Relaxed structures: Fm-3m SrF2(111) on R-3m Cs2O(0001)

1 cell of SrF2(111) on 1 of Cs2O(0001), with [1-10] along [1-210]; the film is strained by +1.8% and +1.8% in the plane and −1.5% along its normal. The learned potential PET-MAD placed the film on the substrate, for up to three pairs of terminations. DFT then relaxed up to 6 Å on each side of the interface, with the rest of the substrate held and the rest of the film rigid, and the same atoms of each slab alone.

The interface (6 Cs, 12 F, 3 O and 6 Sr atoms), relaxed in r2SCAN+rVV10:
27
Lattice="4.1547 0 0 -2.0773 3.598 0 0 0 50.4" pbc="T T F"
Cs 0.005 0.002 7.163
O -0.001 2.414 8.713
Cs 2.085 1.201 10.18
Cs 0 2.399 13.495
O 2.077 1.199 15.012
Cs 0 0 16.529
Cs 2.086 1.225 19.821
O 0.01 0.027 21.322
Cs 0.009 2.428 22.812
F 2.098 1.222 25.382
Sr 0.021 0.023 26.111
F 0.021 2.422 26.911
F 0.021 0.023 28.563
Sr 0.021 2.422 29.365
F 2.099 1.222 30.166
F 0.021 2.422 31.846
Sr 2.099 1.222 32.648
F 0.022 0.023 33.45
F 2.099 1.222 35.13
Sr 0.021 0.023 35.931
F 0.022 2.421 36.734
F 0.021 0.023 38.413
Sr 0.017 2.422 39.218
F 2.1 1.224 40.027
F 0.024 2.421 41.679
Sr 2.099 1.22 42.484
F 0.024 0.025 43.259

The strained slab of Fm-3m SrF2(111) alone (12 F and 6 Sr atoms), relaxed in r2SCAN+rVV10:
18
Lattice="4.1547 0 0 -2.0773 3.598 0 0 0 32" pbc="T T F"
F 2.103 1.219 7.03
Sr 0.022 0.021 7.806
F 0.024 2.42 8.614
F 0.023 0.022 10.261
Sr 0.022 2.422 11.072
F 2.1 1.223 11.877
F 0.022 2.422 13.557
Sr 2.1 1.223 14.358
F 0.023 0.024 15.161
F 2.1 1.223 16.84
Sr 0.022 0.024 17.642
F 0.023 2.422 18.444
F 0.022 0.024 20.124
Sr 0.018 2.423 20.929
F 2.101 1.224 21.738
F 0.025 2.422 23.39
Sr 2.1 1.221 24.195
F 0.025 0.026 24.97
